Relaxed crystal structures

Sr4Al2O6(O2) (P21/c), relaxed in r2SCAN:
{"group": "P2_1/c", "cell": {"a": 5.886, "b": 5.26, "c": 13.397, "beta": 95.8}, "sites": [["Sr", "4e", 0.2355, 0.0076, 0.1153], ["Sr", "4e", 0.244, 0.0122, 0.4062], ["Al", "4e", 0.3041, 0.5044, 0.2347], ["O", "4e", 0.1286, 0.0757, 0.8249], ["O", "4e", 0.1819, 0.0045, 0.6079], ["O", "4e", 0.4527, 0.7055, 0.762], ["O", "4e", 0.4897, 0.6419, 0.4995]]}
